Computed properties of CdGaS2Cl (P2/m)

The formula and the starting structure were drawn at random, so another structure may well be more stable.

Method
The geometry is from PBE (VASP, 450 eV cutoff) under symmetry constraints. Single-point runs followed with the hybrid PBE0@PBE (GPAW) and r2SCAN (GPAW). Values from the machine-learned potential MACE-MPA-0 follow a separate relaxation.

Computing times, on virtual CPUs of a shared server
Method | k-points | One run
PBE (VASP) | 6×7×4 | not given
r2SCAN (GPAW) | 6×7×4 | 5 min on 2 CPUs
PBE0@PBE (GPAW) | 3×4×2 | 72 s on 2 CPUs
MACE-MPA-0 | n/a | under 1 s on 1 CPU
One run is the wall time to compute the 5-atom cell from scratch, at fixed geometry with those k-points, plus any analysis of its bands, orbitals and charges, which differs between methods.

A machine-learned potential finds that this structure, once disturbed, distorts and gains at least 176 meV per atom. The formation energy's elemental references include the S8 molecule.

Structure
The crystal is monoclinic (P2/m). Its primitive cell in POSCAR format:
CdGaS2Cl
1.0
4.4228 0 -0.0066
0 3.5319 0
-1.3324 0 7.7056
S Cl Ga Cd
2 1 1 1
Direct
0.6447 0.5 0.3283
0.3553 0.5 0.6717
0 0 0
0.5 0 0.5
0.5 0.5 0

Cd has 4 Cl at 2.83 and 2 S at 2.54 Å; Ga has 4 S at 2.37 Å.

Properties
Band gap (eV): PBE gives 0.69, PBE0@PBE gives 2.19, r2SCAN gives 1.09
Formation energy (eV/atom): PBE gives −0.527, MACE-MPA-0 gives −0.592
Volume per atom (Å³): PBE gives 24.07, MACE-MPA-0 gives 24.33
Bulk modulus (GPa): MACE-MPA-0 gives 43
Highest TO phonon at Γ (cm⁻¹): PBE gives 361, MACE-MPA-0 gives 356

In PBE the valence edge is mainly S p; the conduction edge is mainly Cd s, Ga s and S s.

Stability
At 0 K, PBE finds a vibration that is very soft or unstable.